Relaxed surfaces of CdCu5V2O12 (Pn-3)

Miller indices refer to the conventional cell with roughly a = 7.3 Å. A slab's termination, or an adsorbate's site, needn't be the most stable one. Unless it was free, the lattice is the bulk crystal's, which may come from another functional.

A (110) slab (4 Cd, 20 Cu, 48 O and 8 V atoms, net moment 6.3 μB), relaxed in r2SCAN with the first 32 atoms held:
80
Lattice="7.2679 0 0 0 10.2783 0 0 0 24.2384" pbc="T T F"
O 1.881 4.449 10.699
O 5.387 9.588 10.699
Cu 0 0 10.789
V 3.634 0 10.789
Cu 1.817 2.57 10.789
Cu 5.451 2.57 10.789
Cu 0 5.139 10.789
V 3.634 5.139 10.789
Cu 1.817 7.709 10.789
Cu 5.451 7.709 10.789
O 1.881 0.69 10.879
O 5.387 5.829 10.879
O 4.186 3.599 11.729
O 3.082 8.739 11.729
O 6.716 3.509 11.819
O 0.552 8.649 11.819
O 4.058 0.85 12.419
O 3.21 5.989 12.419
O 6.844 0.94 12.509
O 0.424 6.079 12.509
O 1.753 2.479 12.669
O 5.515 7.619 12.669
Cd 1.817 0 13.359
Cu 5.451 0 13.359
V 0 2.57 13.359
Cu 3.634 2.57 13.359
Cu 1.817 5.139 13.359
Cd 5.451 5.139 13.359
V 0 7.709 13.359
Cu 3.634 7.709 13.359
O 5.515 2.66 14.049
O 1.753 7.799 14.049
O 0.724 1.334 7.152
O 6.544 6.473 7.152
O 3.334 0.851 7.371
O 3.934 5.99 7.371
O 5.512 2.141 7.531
O 1.756 7.28 7.531
Cu 1.838 0.048 7.967
Cu 5.43 5.187 7.967
V 7.088 2.353 8.174
Cu 3.702 2.47 8.222
Cd 2.031 4.955 8.183
V 0.18 7.492 8.174
Cu 3.566 7.609 8.222
Cd 5.237 10.094 8.183
O 7.078 4.169 8.276
O 0.189 9.308 8.276
O 1.936 2.719 8.919
O 5.332 7.858 8.919
O 4.285 4.162 9.028
O 2.983 9.301 9.028
O 6.834 1.634 9.764
O 0.434 6.773 9.764
O 4.242 1.391 9.932
O 3.026 6.53 9.932
O 0.453 4.121 14.141
O 6.815 9.26 14.141
O 3.17 4.266 14.355
O 4.098 9.405 14.355
O 0.807 1.419 14.904
O 6.461 6.558 14.904
O 3.397 1.591 15.861
O 3.871 6.731 15.861
V 3.352 4.92 16.007
Cu 7.106 4.985 15.971
Cu 0.162 10.124 15.971
V 3.916 10.059 16.007
O 5.645 0.676 16.142
Cu 1.715 2.457 16.139
Cu 5.471 2.532 16.076
O 1.622 5.815 16.142
Cu 5.553 7.596 16.139
Cu 1.797 7.671 16.076
O 5.125 4.446 16.175
O 2.143 9.585 16.175
O 0.094 3.213 16.624
O 7.173 8.352 16.624
O 2.71 3.744 17.063
O 4.557 8.884 17.063

A (110) slab (4 Cd, 20 Cu, 48 O and 8 V atoms), relaxed in r2SCAN with the first 30 atoms held:
80
Lattice="7.2679 0 0 0 10.2783 0 0 0 24.8383" pbc="T T F"
O 1.881 4.449 11.299
O 5.387 9.588 11.299
Cu 0 0 11.389
V 3.634 0 11.389
Cu 1.817 2.57 11.389
Cu 5.451 2.57 11.389
Cu 0 5.139 11.389
V 3.634 5.139 11.389
Cu 1.817 7.709 11.389
Cu 5.451 7.709 11.389
O 1.881 0.69 11.479
O 5.387 5.829 11.479
O 4.186 3.599 12.329
O 3.082 8.739 12.329
O 6.716 3.509 12.419
O 0.552 8.649 12.419
O 4.058 0.85 13.019
O 3.21 5.989 13.019
O 6.844 0.94 13.109
O 0.424 6.079 13.109
O 1.753 2.479 13.269
O 5.515 7.619 13.269
Cd 1.817 0 13.959
Cu 5.451 0 13.959
V 0 2.57 13.959
Cu 3.634 2.57 13.959
Cu 1.817 5.139 13.959
Cd 5.451 5.139 13.959
V 0 7.709 13.959
Cu 3.634 7.709 13.959
O 0.67 3.785 7.428
O 0.591 1.178 7.948
O 6.69 6.348 7.948
O 3.344 0.973 8.034
O 4.083 6.15 7.966
O 5.546 2.49 8.127
O 1.854 7.38 8.198
Cd 2.161 5.043 8.369
V 7.252 2.728 8.525
Cu 1.868 0.105 8.692
Cu 3.686 2.578 8.844
Cu 5.439 5.26 8.801
Cu 3.657 7.712 8.848
Cd 5.507 0.172 8.883
V 0.262 7.52 8.858
O 0.285 9.332 9.111
O 1.904 2.729 9.542
O 5.384 7.926 9.511
O 4.105 4.278 9.651
O 6.775 4.292 9.704
O 3.104 9.38 9.669
O 6.747 1.633 10.441
O 0.465 6.848 10.432
O 4.238 1.494 10.57
O 3.054 6.576 10.569
O 5.551 2.789 14.698
O 1.669 7.834 14.651
O 6.789 9.307 14.807
O 0.572 4.052 14.931
O 3.287 4.453 14.957
O 4.167 9.314 14.991
O 3.032 1.408 15.359
O 6.48 6.611 15.387
O 0.472 1.467 15.688
Cu 1.876 2.385 16.43
Cu 0.361 9.946 16.405
Cu 7.179 5.101 16.51
O 3.911 6.797 16.517
Cu 5.026 2.796 16.634
V 3.39 5.008 16.588
Cu 5.674 7.575 16.707
V 3.963 9.969 16.655
O 5.341 4.614 16.79
Cu 1.939 7.625 16.829
O 1.713 5.696 16.907
O 4.856 1.066 17.13
O 2.284 9.591 17.05
O 0.091 8.253 17.193
O 3.107 3.459 17.395
O 4.84 8.882 17.635

A (111) slab (6 Cd, 30 Cu, 72 O and 12 V atoms, net moment 6 μB), relaxed in r2SCAN with the first 44 atoms held:
120
Lattice="10.2783 0 0 5.1392 8.9013 0 0 0 27.1483" pbc="T T F"
Cu 5.139 2.967 11.476
Cu 10.278 2.967 11.476
Cu 7.709 7.418 11.476
Cu 12.848 7.418 11.476
O 7.799 0.45 11.999
O 1.63 1.922 11.999
O 5.989 6.529 11.999
Cd 0 0 12.525
Cu 5.139 0 12.525
Cu 2.57 4.451 12.525
Cu 7.709 4.451 12.525
O 10.968 4.555 12.488
O 8.739 6.026 12.488
O 11.128 7.222 12.488
O 4.199 1.628 12.636
O 6.769 2.823 12.636
O 4.449 4.451 12.636
O 9.339 2.32 13.125
O 13.878 6.927 13.125
O 7.619 8.555 13.125
V 2.57 1.484 13.574
V 7.709 1.484 13.574
V 5.139 5.934 13.574
V 10.278 5.934 13.574
O 6.079 0.647 14.023
O 2.66 3.313 14.023
O 6.679 4.941 14.023
O 8.649 0.144 14.513
O 0.94 1.339 14.513
O 5.829 7.418 14.513
Cd 5.139 2.967 14.623
Cu 10.278 2.967 14.623
Cu 7.709 7.418 14.623
Cu 12.848 7.418 14.623
O 9.429 4.647 14.66
O 11.818 5.842 14.66
O 9.588 7.314 14.66
O 3.509 1.045 15.15
O 7.619 2.517 15.15
O 4.29 5.34 15.15
Cu 0 0 15.672
Cu 5.139 0 15.672
Cu 2.57 4.451 15.672
Cu 7.709 4.451 15.672
O 5.685 1.257 7.829
O 2.75 3.455 7.804
O 6.623 4.604 7.801
Cu 7.461 0.918 7.901
Cu 10.04 6.002 7.914
O 9.759 7.78 8.044
O 9.209 4.413 8.094
O 13.973 8.589 8.071
Cd 4.941 3.237 8.23
O 10.865 1.269 8.29
O 6.142 7.598 8.252
Cu 7.958 7.849 8.425
Cu 9.968 2.831 8.504
O 11.771 5.711 8.514
Cu 13.053 7.016 8.591
O 7.984 2.441 8.919
O 3.386 0.775 8.975
O 4.027 5.434 8.961
V 5.231 8.751 9.044
V 7.568 4.529 9.141
V 2.476 4.229 9.226
V 5.183 0.194 9.315
O 8.02 6.17 9.566
O 11.759 8.105 9.584
O 11.199 3.584 9.823
O 3.469 3.031 10.329
O 6.065 4.342 10.316
Cu 2.51 1.402 10.445
O 5.912 1.528 10.407
Cu 5.07 5.949 10.427
O 14.539 7.597 10.446
Cu 7.817 1.513 10.518
O 6.654 8.769 10.545
O 9.614 1.328 10.603
Cd 10.301 5.904 10.599
O 9.457 8.284 10.93
O 8.67 3.986 10.992
O 12.705 5.533 11.038
O 11.17 3.534 16.139
O 7.734 6.472 16.249
O 11.875 7.833 16.169
O 3.67 3.058 16.636
O 5.971 4.204 16.585
Cu 7.668 1.483 16.707
O 9.532 1.473 16.75
Cu 2.608 1.58 16.672
O 5.832 1.603 16.732
Cu 5.181 5.849 16.684
O 1.594 0.012 16.789
Cd 10.343 5.882 16.774
O 14.614 7.533 16.809
O 8.693 3.937 17.369
O 12.956 5.659 17.395
O 9.256 8.392 17.465
V 7.83 7.497 17.83
V 10.087 3.014 17.927
V 12.832 7.357 17.92
V 5.269 2.888 18.073
O 7.607 0.395 18.172
O 1.914 2.164 18.304
O 6.046 6.13 18.312
Cu 2.413 4.064 18.512
O 10.908 4.431 18.552
Cu 7.505 4.817 18.606
Cu 5.662 0.018 18.676
Cd 10.159 0.091 18.677
O 8.622 6.258 18.708
O 11.311 7.154 18.679
O 6.65 3.237 18.923
O 4.214 4.032 19.008
O 4.708 1.547 19.147
Cu 2.966 0.935 19.304
O 9.675 2.19 19.29
Cu 4.509 5.816 19.349
O 7.054 8.361 19.305
O 13.903 7.395 19.399

A (100) slab (4 Cd, 20 Cu, 48 O and 8 V atoms, net moment 4 μB), relaxed in r2SCAN with the first 32 atoms held:
80
Lattice="7.2679 0 0 0 7.2679 0 0 0 29.1595" pbc="T T F"
O 0.424 5.387 12.243
O 3.21 5.515 12.243
O 1.881 0.552 12.37
O 1.753 3.082 12.37
Cu 0 0 12.795
V 3.634 0 12.795
V 0 3.634 12.795
Cu 3.634 3.634 12.795
O 5.515 4.186 13.219
O 5.387 6.716 13.219
O 4.058 1.753 13.346
O 6.844 1.881 13.346
O 0.552 4.058 14.548
O 3.082 6.844 14.548
Cd 1.817 1.817 14.612
Cu 5.451 1.817 14.612
Cu 1.817 5.451 14.612
Cu 5.451 5.451 14.612
O 3.082 4.058 14.675
O 0.552 6.844 14.675
O 6.844 1.753 15.877
O 4.058 1.881 15.877
O 5.387 4.186 16.004
O 5.515 6.716 16.004
V 0 0 16.429
Cu 3.634 0 16.429
Cu 0 3.634 16.429
V 3.634 3.634 16.429
O 1.753 0.552 16.853
O 1.881 3.082 16.853
O 3.21 5.387 16.98
O 0.424 5.515 16.98
O 0.083 4.644 7.338
O 3.55 6.258 7.338
Cd 1.817 1.817 7.413
O 2.686 3.821 7.437
Cu 1.817 5.451 7.392
Cu 5.451 5.451 7.425
O 0.948 7.081 7.437
O 3.879 1.791 8.523
O 7.022 1.843 8.523
O 5.223 4.08 8.784
O 5.679 6.821 8.784
V 7.265 0.241 9.052
V 3.636 3.393 9.052
Cu 0.01 3.76 9.128
Cu 3.624 7.142 9.128
O 1.825 0.522 9.737
O 1.809 3.111 9.737
O 3.194 5.364 9.768
O 0.44 5.537 9.768
O 6.806 0.57 10.909
O 4.096 3.064 10.909
Cd 5.451 5.451 10.901
O 4.263 0.384 11.031
Cu 1.817 1.817 11.022
Cu 5.451 1.817 10.976
O 6.639 3.25 11.031
Cu 1.817 5.451 10.982
O 6.666 0.369 18.133
Cu 5.451 1.817 18.121
O 4.236 3.265 18.133
Cd 5.451 5.451 18.123
Cu 1.817 1.817 18.274
Cu 1.817 5.451 18.341
O 4.14 0.437 18.364
O 6.762 3.197 18.364
O 1.856 0.394 19.651
O 1.778 3.24 19.651
O 0.224 5.352 19.822
O 3.41 5.55 19.822
V 3.59 0.061 19.934
V 0.044 3.573 19.934
Cu 0.037 0.018 20.2
Cu 3.597 3.616 20.2
O 5.366 0.004 20.789
O 5.536 3.63 20.789
O 3.669 1.734 20.884
O 7.232 1.9 20.884
Cu 5.451 1.817 21.018
